Relaxed crystal structures

Co2Ni5Si (I4/mmm), relaxed in r2SCAN:
{"group": "I4/mmm", "cell": {"a": 3.462, "c": 14.076}, "sites": [["Si", "2a", 0, 0, 0], ["Ni", "2b", 0, 0, 0.5], ["Ni", "8g", 0, 0.5, 0.1238], ["Co", "4e", 0, 0, 0.2516]]}

HfCo2Ni3 (R3m), relaxed in r2SCAN:
{"group": "R3m", "cell": {"a": 4.728, "c": 11.435}, "sites": [["Hf", "3a", 0, 0, 0], ["Co", "3a", 0, 0, 0.2522], ["Co", "3a", 0, 0, 0.6212], ["Ni", "9b", 0.4988, 0.5012, 0.1227]]}

Ni2CoSi (I4/mmm), relaxed in r2SCAN:
{"group": "I4/mmm", "cell": {"a": 3.496, "c": 6.948}, "sites": [["Ni", "4d", 0, 0.5, 0.25], ["Co", "2a", 0, 0, 0], ["Si", "2b", 0, 0, 0.5]]}
